Relaxed structures from a DFT study of N on O's site in HfZrO4 (P-1)

They can include metastable forms and reference structures, such as a clean host or a free molecule. Learned potentials proposed many of the starting structures, and made any amorphous part.

A periodic cell (Hf12NO47Zr12, charge -1), relaxed in r2SCAN:
72
Lattice="-6.0065 5.1987 -5.2178 -6.0416 -5.2094 -5.2139 -3.3502 0.0228 10.493" pbc="T T T"
O -8.512 -0.898 -6.976
Zr -10.226 0.244 -6.781
Hf -7.341 -2.4 -6.299
Hf -7.337 2.811 -6.296
O -9.046 1.744 -5.978
O -10.93 -1.294 -5.308
O -6.28 -3.934 -5.111
O -11.388 1.29 -5.077
O -6.257 1.279 -5.092
O -8.104 -1.759 -4.385
O -8.086 3.466 -4.393
Hf -9.835 -2.812 -4.118
Hf -9.808 2.383 -4.108
Zr -12.044 -0.219 -3.686
Zr -6.911 -0.234 -3.685
O -8.642 0.871 -3.401
O -10.463 -1.351 -2.702
O -5.327 -1.365 -2.7
O -5.333 3.818 -2.713
O -5.924 -3.844 -2.467
O -5.821 1.342 -2.476
O -10.954 1.357 -2.463
O -7.636 -0.873 -1.761
O -2.503 -0.882 -1.79
O -7.626 4.329 -1.764
O -12.761 -0.857 -1.743
Zr -14.492 0.239 -1.467
Zr -9.37 0.223 -1.479
Zr -4.235 0.217 -1.504
Hf -6.471 -2.392 -1.059
Hf -6.445 2.82 -1.065
O -8.206 -3.448 -0.776
O -8.168 1.742 -0.777
O -3.04 1.739 -0.8
O -10.027 -1.279 -0.092
O -4.893 -1.275 -0.088
O -10.486 1.298 0.145
O -5.365 1.275 0.134
O -7.22 -1.74 0.847
O -7.205 3.468 0.838
O -12.335 -1.785 0.86
Hf -8.956 -2.798 1.131
Hf -8.926 2.391 1.122
Zr -6.024 -0.217 1.546
Zr -0.878 -0.211 1.531
Zr -11.214 -0.188 1.581
O -7.782 -4.329 1.814
N -12.913 0.866 1.835
O -7.754 0.88 1.817
O -2.635 0.867 1.8
O -4.439 -1.353 2.525
O -9.553 3.859 2.537
O -9.543 -1.362 2.561
O -10.086 -3.842 2.77
O -10.045 1.376 2.782
O -4.931 1.369 2.751
O -6.732 -0.842 3.468
Zr -8.485 0.229 3.747
Zr -3.341 0.235 3.728
Hf -5.579 -2.373 4.17
Hf -5.562 2.826 4.171
O -7.329 -3.399 4.405
O -7.292 1.758 4.449
O -3.996 -1.264 5.138
O -9.161 -1.232 5.158
O -9.112 3.944 5.158
O -4.478 1.285 5.368
O -6.329 -1.706 6.05
Hf -8.04 -2.828 6.374
Hf -8.031 2.4 6.36
Zr -5.133 -0.212 6.777
O -6.871 0.879 7.065

A periodic cell (Hf12NO47Zr12, charge +1), relaxed in r2SCAN:
72
Lattice="-6.0065 5.1987 -5.2178 -6.0416 -5.2094 -5.2139 -3.3502 0.0228 10.493" pbc="T T T"
O -8.557 -0.918 -6.966
O -9.125 1.761 -6.888
Zr -10.372 0.084 -6.73
Hf -7.371 -2.409 -6.273
O -10.962 -1.346 -5.294
O -6.278 -3.934 -5.077
O -11.227 1.267 -5.089
O -6.28 1.286 -5.119
O -8.173 3.345 -4.543
O -8.12 -1.77 -4.367
Hf -9.847 -2.833 -4.097
Hf -4.736 -2.793 -4.068
Hf -9.9 2.451 -3.976
Zr -12.059 -0.239 -3.654
Zr -6.951 -0.21 -3.696
O -8.697 0.873 -3.472
O -10.481 -1.352 -2.689
O -5.348 -1.339 -2.687
O -5.333 3.859 -2.747
O -5.889 -3.885 -2.492
O -5.835 1.357 -2.494
O -10.978 1.362 -2.414
O -12.807 -0.925 -1.79
O -7.656 -0.886 -1.778
O -2.472 -0.815 -1.788
O -7.663 4.254 -1.846
Zr -9.388 0.202 -1.477
Zr -4.231 0.229 -1.496
Zr -14.486 0.246 -1.438
Hf -6.46 -2.38 -1.076
Hf -6.488 2.775 -1.068
O -8.178 1.71 -0.773
O -3.047 1.732 -0.76
O -8.139 -3.518 -0.742
O -10.019 -1.291 -0.082
O -4.873 -1.304 -0.074
O -5.379 1.258 0.135
O -10.473 1.276 0.182
O -7.21 -1.728 0.802
O -12.413 -1.624 0.836
O -7.245 3.514 0.794
Hf -8.925 -2.798 1.139
Hf -8.915 2.383 1.126
Zr -0.963 -0.26 1.476
Zr -11.139 -0.217 1.623
Zr -6.039 -0.217 1.554
O -2.66 0.826 1.799
O -7.704 0.909 1.849
O -7.71 -4.25 1.903
N -12.621 1.24 2.216
O -9.579 -1.331 2.549
O -9.553 3.865 2.532
O -4.458 -1.346 2.58
O -10.041 -3.82 2.797
O -9.965 1.367 2.778
O -4.92 1.358 2.784
O -6.798 -0.958 3.429
Zr -8.456 0.22 3.773
Zr -3.338 0.229 3.756
Hf -10.641 2.857 4.084
Hf -5.559 2.836 4.187
Hf -5.599 -2.38 4.253
O -7.248 1.713 4.509
O -7.219 -3.594 4.676
O -9.151 3.942 5.141
O -9.163 -1.257 5.176
O -4.022 -1.268 5.158
O -4.452 1.313 5.395
O -6.405 -1.593 6.04
Hf -8.044 2.399 6.348
Zr -5.146 -0.171 6.785
O -6.843 0.97 7.113

A periodic cell (Hf12NO47Zr12, charge +3), relaxed in r2SCAN:
72
Lattice="-6.0065 5.1987 -5.2178 -6.0416 -5.2094 -5.2139 -3.3502 0.0228 10.493" pbc="T T T"
O -9.139 1.879 -7.054
O -8.581 -0.763 -7.047
Zr -10.404 0.056 -6.712
Hf -7.439 -2.371 -6.324
O -10.975 -1.299 -5.293
O -6.397 -3.943 -5.14
O -11.205 1.285 -5.121
O -6.279 1.292 -5.127
O -8.167 3.313 -4.541
O -8.126 -1.751 -4.42
Hf -9.847 -2.825 -4.104
Hf -4.969 -2.8 -4.127
Hf -9.902 2.467 -3.973
Zr -6.961 -0.178 -3.693
Zr -12.072 -0.236 -3.642
O -8.714 0.868 -3.476
O -10.482 -1.364 -2.693
O -5.382 -1.36 -2.689
O -5.322 3.859 -2.713
O -5.828 -3.929 -2.553
O -5.817 1.357 -2.501
O -10.996 1.361 -2.426
O -7.654 -0.888 -1.777
O -7.679 4.247 -1.843
O -12.774 -0.877 -1.748
O -2.395 -0.726 -1.701
Zr -9.368 0.185 -1.498
Zr -4.23 0.198 -1.498
Zr -14.494 0.23 -1.44
Hf -6.457 -2.379 -1.055
Hf -6.492 2.762 -1.065
O -3.13 1.83 -0.868
O -8.121 -3.528 -0.751
O -8.19 1.72 -0.774
O -9.998 -1.289 -0.07
O -4.86 -1.292 -0.07
O -10.463 1.246 0.141
O -5.378 1.26 0.149
O -7.177 -1.738 0.831
O -7.245 3.503 0.808
O -12.373 -1.641 0.891
Hf -8.903 -2.803 1.123
Hf -8.905 2.385 1.129
Zr -1.004 -0.295 1.477
Zr -11.042 -0.208 1.556
Zr -6.022 -0.196 1.583
O -2.679 0.825 1.778
O -7.73 -4.269 1.903
O -7.712 0.878 1.857
N -12.439 1.668 2.015
O -4.464 -1.36 2.601
O -9.582 -1.342 2.555
O -9.509 3.864 2.566
O -10.081 -3.829 2.752
O -9.957 1.37 2.762
O -4.922 1.353 2.792
O -6.749 -0.924 3.6
Zr -8.438 0.238 3.787
Zr -3.362 0.22 3.768
Hf -10.602 2.858 4.102
Hf -5.593 -2.482 4.223
Hf -5.553 2.831 4.19
O -7.271 1.777 4.489
O -7.312 -3.52 4.647
O -9.171 -1.255 5.177
O -4.155 -1.271 5.215
O -9.125 3.941 5.184
O -4.439 1.313 5.393
Hf -8.02 2.396 6.356
O -6.222 -2.237 6.533
Zr -5.078 -0.124 6.868
O -6.904 0.768 6.985

A periodic cell (Hf12NO47Zr12, charge +3, atomic moments summing to 1.5 μB), relaxed in r2SCAN:
72
Lattice="-6.0065 5.1987 -5.2178 -6.0416 -5.2094 -5.2139 -3.3502 0.0228 10.493" pbc="T T T"
O -8.586 -0.808 -7.029
O -9.123 1.823 -6.903
Zr -10.433 -0.048 -6.666
Hf -7.429 -2.415 -6.309
O -10.995 -1.368 -5.272
O -6.346 -3.903 -5.13
O -11.194 1.248 -5.116
O -6.269 1.299 -5.12
O -8.157 3.354 -4.538
O -8.151 -1.74 -4.42
Hf -4.862 -2.69 -4.197
Hf -9.848 -2.849 -4.087
Hf -9.899 2.459 -3.972
Zr -6.981 -0.192 -3.692
Zr -12.071 -0.245 -3.634
O -8.7 0.886 -3.466
O -10.484 -1.361 -2.691
O -5.375 -1.347 -2.696
O -5.325 3.822 -2.71
O -5.736 -3.931 -2.565
O -5.837 1.333 -2.489
O -10.978 1.364 -2.414
O -7.654 4.244 -1.853
O -12.802 -0.926 -1.781
O -7.679 -0.915 -1.802
O -2.456 -0.85 -1.78
Zr -9.396 0.189 -1.494
Zr -4.235 0.202 -1.495
Zr -14.481 0.264 -1.446
Hf -6.458 -2.385 -1.077
Hf -6.526 2.728 -1.055
O -8.21 1.692 -0.759
O -3.092 1.761 -0.801
O -8.096 -3.562 -0.738
O -10.013 -1.301 -0.073
O -4.864 -1.325 -0.084
O -5.382 1.242 0.142
O -10.508 1.256 0.201
O -7.209 -1.721 0.776
O -7.259 3.513 0.797
O -12.396 -1.61 0.865
Hf -8.903 -2.83 1.121
Hf -8.92 2.395 1.132
Zr -0.967 -0.254 1.489
Zr -11.028 -0.272 1.553
Zr -6.047 -0.22 1.554
O -2.637 0.846 1.81
O -7.685 -4.226 1.934
O -7.723 0.906 1.866
N -12.527 1.52 2.354
O -9.585 -1.346 2.537
O -4.466 -1.34 2.581
O -9.514 3.884 2.551
O -10.053 -3.824 2.772
O -4.919 1.348 2.786
O -10.002 1.381 2.782
O -6.816 -0.973 3.441
Zr -8.444 0.242 3.763
Zr -3.343 0.214 3.762
Hf -10.525 2.917 4.146
Hf -5.605 -2.393 4.244
Hf -5.561 2.82 4.178
O -7.249 1.722 4.518
O -7.222 -3.613 4.719
O -9.189 -1.255 5.157
O -4.046 -1.29 5.172
O -9.106 3.973 5.181
O -4.436 1.3 5.383
O -6.424 -1.642 6.07
Hf -8.017 2.374 6.371
Zr -5.135 -0.177 6.795
O -6.839 0.934 7.109

A periodic cell (Hf12NO47Zr12, atomic moments summing to 0.7 μB), relaxed in r2SCAN:
72
Lattice="-6.0065 5.1987 -5.2178 -6.0416 -5.2094 -5.2139 -3.3502 0.0228 10.493" pbc="T T T"
O -8.506 -0.893 -6.989
Zr -10.247 0.212 -6.705
Hf -7.362 -2.403 -6.299
Hf -7.338 2.818 -6.307
O -9.067 1.749 -6.046
O -10.927 -1.298 -5.301
O -6.282 -3.933 -5.104
O -11.387 1.279 -5.083
O -6.257 1.287 -5.105
O -8.103 -1.759 -4.384
O -8.093 3.454 -4.405
Hf -9.834 -2.819 -4.113
Hf -9.823 2.399 -4.121
Zr -12.046 -0.223 -3.675
Zr -6.931 -0.21 -3.695
O -8.663 0.873 -3.422
O -10.463 -1.355 -2.695
O -5.341 -1.342 -2.713
O -5.303 3.864 -2.724
O -5.868 -3.842 -2.485
O -10.963 1.362 -2.464
O -5.822 1.372 -2.487
O -7.637 -0.862 -1.768
O -2.501 -0.864 -1.788
O -7.622 4.329 -1.773
O -12.761 -0.857 -1.744
Zr -14.498 0.232 -1.471
Zr -9.37 0.227 -1.49
Zr -4.238 0.224 -1.508
Hf -6.475 -2.386 -1.067
Hf -6.453 2.821 -1.063
O -8.197 -3.46 -0.783
O -8.172 1.749 -0.786
O -3.05 1.744 -0.801
O -10.013 -1.288 -0.084
O -4.896 -1.276 -0.099
O -10.482 1.277 0.139
O -5.369 1.275 0.132
O -7.21 -1.748 0.845
O -7.203 3.463 0.839
O -12.351 -1.715 0.865
Hf -8.933 -2.823 1.123
Hf -8.925 2.396 1.114
Zr -6.029 -0.215 1.545
Zr -0.901 -0.213 1.525
Zr -11.095 -0.246 1.563
O -7.781 -4.343 1.816
N -12.872 0.885 1.813
O -7.765 0.875 1.823
O -2.64 0.865 1.805
O -4.443 -1.355 2.518
O -9.557 3.852 2.538
O -9.528 -1.373 2.558
O -10.089 -3.846 2.77
O -10.07 1.365 2.768
O -4.934 1.37 2.753
O -6.726 -0.834 3.488
Zr -3.35 0.227 3.73
Zr -8.47 0.242 3.753
Hf -5.591 -2.385 4.176
Hf -5.558 2.829 4.169
O -7.347 -3.401 4.413
O -7.288 1.775 4.454
O -4.015 -1.268 5.142
O -9.162 -1.232 5.157
O -9.121 3.949 5.159
O -4.479 1.29 5.368
O -6.331 -1.754 6.097
Hf -8.101 -2.752 6.343
Hf -8.034 2.413 6.356
Zr -5.139 -0.206 6.779
O -6.873 0.889 7.053

A periodic cell (Hf12NO47Zr12, charge +2, atomic moments summing to 0.8 μB), relaxed in r2SCAN:
72
Lattice="-6.0065 5.1987 -5.2178 -6.0416 -5.2094 -5.2139 -3.3502 0.0228 10.493" pbc="T T T"
O -8.583 -0.843 -7.002
O -9.126 1.792 -6.974
Zr -10.415 0.034 -6.69
Hf -7.403 -2.4 -6.292
O -10.978 -1.338 -5.286
O -6.323 -3.925 -5.099
O -11.215 1.264 -5.102
O -6.275 1.291 -5.119
O -8.171 3.341 -4.544
O -8.135 -1.751 -4.396
Hf -9.846 -2.837 -4.094
Hf -4.818 -2.756 -4.115
Hf -9.901 2.454 -3.974
Zr -6.963 -0.198 -3.696
Zr -12.068 -0.236 -3.638
O -8.701 0.879 -3.469
O -10.484 -1.356 -2.693
O -5.368 -1.339 -2.689
O -5.324 3.861 -2.728
O -5.828 -3.905 -2.519
O -5.832 1.356 -2.491
O -10.982 1.364 -2.412
O -7.663 4.247 -1.854
O -12.805 -0.922 -1.782
O -7.667 -0.899 -1.79
O -2.459 -0.822 -1.771
Zr -9.387 0.196 -1.486
Zr -4.23 0.215 -1.495
Zr -14.493 0.249 -1.441
Hf -6.46 -2.377 -1.069
Hf -6.505 2.757 -1.062
O -8.186 1.702 -0.766
O -3.076 1.762 -0.794
O -8.117 -3.54 -0.738
O -10.009 -1.298 -0.082
O -4.869 -1.308 -0.074
O -5.378 1.258 0.142
O -10.477 1.265 0.184
O -7.206 -1.726 0.802
O -7.247 3.515 0.797
O -12.397 -1.614 0.86
Hf -8.917 -2.815 1.132
Hf -8.91 2.389 1.13
Zr -0.981 -0.267 1.473
Zr -11.057 -0.234 1.589
Zr -6.039 -0.213 1.558
O -2.657 0.834 1.799
O -7.707 -4.244 1.918
O -7.707 0.906 1.861
N -12.54 1.346 2.214
O -9.539 3.868 2.544
O -9.577 -1.342 2.555
O -4.459 -1.345 2.581
O -10.056 -3.823 2.786
O -9.958 1.369 2.783
O -4.919 1.355 2.789
O -6.79 -0.953 3.458
Zr -8.442 0.228 3.779
Zr -3.345 0.221 3.764
Hf -10.596 2.87 4.106
Hf -5.56 2.832 4.187
Hf -5.607 -2.396 4.258
O -7.251 1.728 4.514
O -7.24 -3.597 4.684
O -9.17 -1.26 5.174
O -4.038 -1.277 5.169
O -9.136 3.948 5.161
O -4.447 1.305 5.392
O -6.394 -1.677 6.099
Hf -8.025 2.394 6.358
Zr -5.142 -0.18 6.795
O -6.853 0.931 7.095

A periodic cell (Hf12NO47Zr12, charge +5), relaxed in r2SCAN:
72
Lattice="-6.0065 5.1987 -5.2178 -6.0416 -5.2094 -5.2139 -3.3502 0.0228 10.493" pbc="T T T"
O -8.575 -0.697 -7.063
O -9.186 1.953 -7.008
Zr -10.426 -0.032 -6.68
Hf -7.501 -2.348 -6.356
O -10.995 -1.334 -5.27
O -6.451 -3.923 -5.178
O -11.183 1.277 -5.155
O -6.262 1.312 -5.136
O -8.136 3.322 -4.521
O -8.124 -1.763 -4.428
Hf -5.134 -2.754 -4.245
Hf -9.845 -2.833 -4.097
Hf -9.893 2.47 -3.991
Zr -6.984 -0.149 -3.689
Zr -12.062 -0.234 -3.647
O -8.718 0.867 -3.493
O -10.483 -1.366 -2.701
O -5.373 -1.383 -2.716
O -5.33 3.805 -2.687
O -5.72 -3.967 -2.627
O -5.813 1.323 -2.502
O -10.979 1.37 -2.455
O -7.646 -0.884 -1.788
O -7.675 4.246 -1.831
O -12.742 -0.838 -1.724
O -2.346 -0.7 -1.672
Zr -9.368 0.173 -1.507
Zr -4.223 0.179 -1.495
Zr -14.443 0.262 -1.442
Hf -6.44 -2.373 -1.06
Hf -6.505 2.723 -1.057
O -3.169 1.857 -0.902
O -8.228 1.732 -0.775
O -8.075 -3.548 -0.746
O -9.98 -1.296 -0.082
O -4.833 -1.302 -0.082
O -10.513 1.242 0.142
O -5.388 1.247 0.149
O -7.154 -1.717 0.806
O -7.263 3.521 0.81
O -12.345 -1.676 0.915
Hf -8.861 -2.784 1.104
Hf -8.911 2.408 1.117
Zr -10.999 -0.271 1.513
Zr -1.002 -0.294 1.515
Zr -6.024 -0.179 1.575
O -2.661 0.837 1.805
O -7.748 0.883 1.863
O -7.681 -4.212 1.952
N -12.241 1.823 2.237
O -9.574 -1.32 2.533
O -4.464 -1.351 2.599
O -9.453 3.914 2.589
O -10.046 -3.782 2.746
O -10.039 1.428 2.743
O -4.925 1.347 2.793
O -6.783 -0.946 3.602
Zr -3.353 0.228 3.771
Zr -8.432 0.256 3.763
Hf -5.557 -2.473 4.159
Hf -5.549 2.822 4.178
Hf -10.478 2.953 4.192
O -7.276 1.79 4.476
O -7.272 -3.486 4.79
O -9.223 -1.235 5.144
O -9.066 3.983 5.221
O -4.231 -1.291 5.262
O -4.402 1.327 5.382
Hf -7.996 2.362 6.373
O -6.207 -2.291 6.777
Zr -5.02 -0.037 6.901
O -6.891 0.727 6.973

A periodic cell (Hf12NO47Zr12, charge +4, atomic moments summing to 0.8 μB), relaxed in r2SCAN:
72
Lattice="-6.0065 5.1987 -5.2178 -6.0416 -5.2094 -5.2139 -3.3502 0.0228 10.493" pbc="T T T"
O -8.575 -0.721 -7.057
O -9.129 1.933 -7.038
Zr -10.415 0.011 -6.696
Hf -7.47 -2.366 -6.339
O -10.988 -1.317 -5.288
O -6.425 -3.933 -5.159
O -11.192 1.278 -5.143
O -6.27 1.299 -5.133
O -8.152 3.309 -4.536
O -8.126 -1.756 -4.427
Hf -5.058 -2.781 -4.196
Hf -9.847 -2.832 -4.104
Hf -9.895 2.462 -3.989
Zr -6.973 -0.165 -3.692
Zr -12.067 -0.24 -3.648
O -8.715 0.864 -3.481
O -10.482 -1.367 -2.7
O -5.378 -1.375 -2.707
O -5.323 3.835 -2.703
O -5.789 -3.947 -2.587
O -5.818 1.341 -2.5
O -10.988 1.365 -2.439
O -7.655 -0.895 -1.789
O -7.682 4.236 -1.847
O -12.759 -0.864 -1.742
O -2.361 -0.696 -1.671
Zr -9.368 0.177 -1.505
Zr -4.223 0.187 -1.495
Zr -14.469 0.244 -1.438
Hf -6.45 -2.378 -1.062
Hf -6.504 2.741 -1.06
O -3.154 1.851 -0.891
O -8.212 1.717 -0.77
O -8.097 -3.547 -0.748
O -9.99 -1.294 -0.071
O -4.847 -1.302 -0.081
O -10.498 1.238 0.15
O -5.381 1.251 0.148
O -7.168 -1.731 0.815
O -7.258 3.511 0.807
O -12.361 -1.652 0.904
Hf -8.88 -2.805 1.112
Hf -8.912 2.389 1.128
Zr -11.008 -0.253 1.537
Zr -1.009 -0.302 1.488
Zr -6.024 -0.194 1.576
O -2.675 0.826 1.786
O -7.701 -4.243 1.93
O -7.723 0.88 1.861
N -12.464 1.83 2.112
O -9.58 -1.339 2.541
O -4.464 -1.36 2.593
O -9.48 3.885 2.575
O -10.06 -3.812 2.748
O -4.922 1.348 2.794
O -9.991 1.386 2.755
O -6.767 -0.94 3.593
Zr -3.361 0.217 3.771
Zr -8.436 0.251 3.773
Hf -10.539 2.902 4.138
Hf -5.574 -2.473 4.191
Hf -5.552 2.823 4.184
O -7.272 1.78 4.484
O -7.289 -3.509 4.718
O -9.192 -1.252 5.162
O -4.185 -1.284 5.229
O -9.095 3.959 5.2
O -4.422 1.316 5.388
Hf -8.011 2.377 6.363
O -6.193 -2.208 6.653
Zr -5.055 -0.088 6.884
O -6.897 0.753 6.983

A periodic cell (Hf12NO47Zr12, charge -1), relaxed in r2SCAN:
72
Lattice="-6.0065 5.1987 -5.2178 -6.0416 -5.2094 -5.2139 -3.3502 0.0228 10.493" pbc="T T T"
O -8.528 -0.877 -7.012
Zr -10.256 0.222 -6.721
Hf -7.38 -2.405 -6.302
Hf -7.337 2.813 -6.295
O -9.057 1.74 -6.004
O -10.925 -1.28 -5.317
O -6.282 -3.927 -5.095
O -11.374 1.276 -5.078
O -6.24 1.27 -5.104
O -8.118 -1.749 -4.405
O -8.079 3.45 -4.393
Hf -9.827 -2.827 -4.132
Hf -9.807 2.382 -4.096
Zr -6.877 -0.258 -3.666
Zr -12.048 -0.217 -3.674
O -8.651 0.884 -3.385
O -10.476 -1.358 -2.705
N -5.336 -1.352 -2.688
O -5.302 3.848 -2.719
O -5.857 -3.899 -2.468
O -10.973 1.361 -2.458
O -5.832 1.387 -2.491
O -7.693 -0.895 -1.752
O -2.48 -0.863 -1.777
O -7.62 4.325 -1.77
O -12.772 -0.864 -1.749
Zr -14.496 0.248 -1.46
Zr -9.368 0.231 -1.492
Zr -4.282 0.162 -1.538
Hf -6.433 -2.364 -1.091
Hf -6.447 2.817 -1.069
O -8.193 -3.455 -0.784
O -8.175 1.753 -0.769
O -3.055 1.753 -0.806
O -10.044 -1.269 -0.081
O -4.884 -1.277 -0.041
O -5.38 1.273 0.129
O -10.496 1.293 0.16
O -12.358 -1.721 0.848
O -7.222 -1.719 0.835
O -7.2 3.471 0.838
Hf -8.933 -2.797 1.11
Hf -8.922 2.401 1.127
Zr -0.881 -0.217 1.527
Zr -11.168 -0.206 1.563
Zr -6.02 -0.218 1.554
O -7.775 -4.317 1.822
O -7.757 0.889 1.831
O -2.626 0.869 1.803
O -12.888 0.903 1.86
O -4.435 -1.355 2.542
O -9.578 -1.338 2.524
O -9.544 3.86 2.543
O -10.071 -3.829 2.774
O -10.066 1.375 2.776
O -4.927 1.364 2.753
O -6.746 -0.858 3.475
Zr -3.336 0.24 3.735
Zr -8.486 0.235 3.75
Hf -5.581 -2.374 4.181
Hf -5.561 2.83 4.163
O -7.301 -3.439 4.447
O -7.281 1.758 4.454
O -9.145 -1.27 5.131
O -3.997 -1.258 5.148
O -9.114 3.949 5.161
O -4.474 1.298 5.372
O -6.314 -1.726 6.076
Hf -8.074 -2.762 6.397
Hf -8.032 2.403 6.363
Zr -5.13 -0.203 6.789
O -6.845 0.911 7.058

A periodic cell (Hf12NO47Zr12, charge +1), relaxed in r2SCAN:
72
Lattice="-6.0065 5.1987 -5.2178 -6.0416 -5.2094 -5.2139 -3.3502 0.0228 10.493" pbc="T T T"
O -8.523 -0.891 -7.017
Zr -10.23 0.178 -6.709
Hf -7.372 -2.408 -6.303
Hf -7.368 2.835 -6.318
O -9.043 1.7 -5.96
O -10.951 -1.305 -5.307
O -6.241 1.327 -5.165
O -6.302 -3.915 -5.077
O -11.34 1.23 -5.013
O -8.139 -1.703 -4.404
O -8.07 3.44 -4.38
Hf -9.829 -2.819 -4.119
Hf -9.782 2.41 -4.071
Zr -6.937 -0.127 -3.868
Zr -12.083 -0.267 -3.653
O -8.676 0.844 -3.312
O -10.443 -1.336 -2.678
O -5.305 3.882 -2.716
N -5.633 -1.264 -2.604
O -5.832 1.45 -2.541
O -5.818 -3.904 -2.442
O -11.002 1.382 -2.415
O -2.584 -0.896 -1.792
O -6.878 -0.806 -1.837
O -7.65 4.32 -1.761
O -12.781 -0.877 -1.748
Zr -14.516 0.228 -1.464
Zr -4.315 0.241 -1.492
Zr -9.516 0.31 -1.463
Hf -6.468 2.818 -1.082
Hf -6.389 -2.584 -0.92
O -8.214 -3.424 -0.793
O -8.182 1.68 -0.763
O -3.051 1.746 -0.786
O -10.009 -1.236 -0.09
O -4.849 -1.317 -0.024
O -5.384 1.277 0.126
O -10.542 1.316 0.156
O -12.342 -1.713 0.85
O -7.246 -1.721 0.822
O -7.241 3.472 0.826
Hf -8.963 -2.796 1.139
Hf -8.949 2.405 1.131
Zr -6.026 -0.22 1.536
Zr -0.899 -0.217 1.54
Zr -11.168 -0.198 1.569
O -7.772 -4.304 1.832
O -7.759 0.902 1.821
O -2.629 0.882 1.82
O -12.887 0.919 1.868
O -9.587 -1.343 2.529
O -9.588 3.874 2.547
O -4.447 -1.344 2.559
O -4.939 1.372 2.747
O -10.091 -3.838 2.787
O -10.076 1.387 2.755
O -6.773 -0.863 3.442
Zr -3.371 0.228 3.732
Zr -8.475 0.261 3.717
Hf -5.638 -2.335 4.206
Hf -5.557 2.817 4.175
O -7.339 -3.451 4.508
O -7.264 1.751 4.466
O -9.142 -1.245 5.122
O -4.061 -1.257 5.165
O -9.137 3.967 5.154
O -4.477 1.309 5.378
O -6.426 -1.678 6.086
Hf -8.107 -2.809 6.373
Hf -8.028 2.441 6.359
Zr -5.178 -0.188 6.804
O -6.885 0.922 7.091

A periodic cell (Hf12NO47Zr12, charge +3), relaxed in r2SCAN:
72
Lattice="-6.0065 5.1987 -5.2178 -6.0416 -5.2094 -5.2139 -3.3502 0.0228 10.493" pbc="T T T"
O -8.585 -0.96 -7.05
Zr -10.261 0.2 -6.73
Hf -7.381 -2.377 -6.257
Hf -7.301 2.715 -6.296
O -9.004 1.618 -5.961
O -10.973 -1.29 -5.316
O -6.285 -3.982 -5.121
O -11.391 1.273 -5.08
O -6.247 1.309 -5.121
O -8.194 3.592 -4.576
O -8.215 -1.654 -4.443
Hf -9.844 2.419 -4.187
Hf -9.855 -2.807 -4.075
Zr -7.055 -0.125 -3.771
Zr -12.073 -0.245 -3.679
O -8.643 0.971 -3.37
N -3.958 -1.427 -2.882
O -10.457 -1.338 -2.674
O -5.376 3.884 -2.723
O -5.829 -3.7 -2.497
O -10.92 1.332 -2.483
O -5.811 1.334 -2.512
O -2.855 -1.204 -2.009
O -7.412 -0.904 -1.889
O -12.817 -0.936 -1.808
O -7.724 4.255 -1.843
Zr -14.496 0.187 -1.465
Zr -9.344 0.206 -1.465
Zr -4.284 0.364 -1.45
Hf -6.5 2.84 -1.065
Hf -6.565 -2.492 -0.947
O -8.214 -3.534 -0.686
O -2.966 1.633 -0.67
O -8.169 1.684 -0.726
O -4.959 -1.275 -0.206
O -9.981 -1.268 -0.061
O -10.516 1.295 0.138
O -5.395 1.324 0.151
O -12.362 -1.653 0.795
O -7.305 3.536 0.78
O -7.253 -1.718 0.872
Hf -8.958 2.389 1.137
Hf -8.945 -2.791 1.191
Zr -6.056 -0.185 1.537
Zr -0.961 -0.232 1.505
Zr -11.133 -0.227 1.577
O -7.76 -4.29 1.888
O -12.854 0.881 1.865
O -7.751 0.918 1.885
O -2.605 0.955 1.901
O -4.464 -1.351 2.461
O -9.57 -1.353 2.61
O -9.688 3.9 2.571
O -10.088 -3.847 2.802
O -10.044 1.348 2.772
O -4.951 1.354 2.768
O -6.746 -0.917 3.488
Zr -3.39 0.217 3.724
Zr -8.432 0.204 3.79
Hf -5.532 -2.45 4.048
Hf -5.563 2.841 4.174
O -7.233 -3.482 4.506
O -7.236 1.698 4.531
O -9.134 3.909 5.148
O -4.198 -1.276 5.162
O -9.185 -1.282 5.29
O -4.464 1.337 5.379
Hf -8.069 -2.968 6.296
O -6.713 -1.336 6.274
Hf -7.998 2.452 6.365
Zr -5.084 -0.019 6.76
O -6.723 1.125 7.238
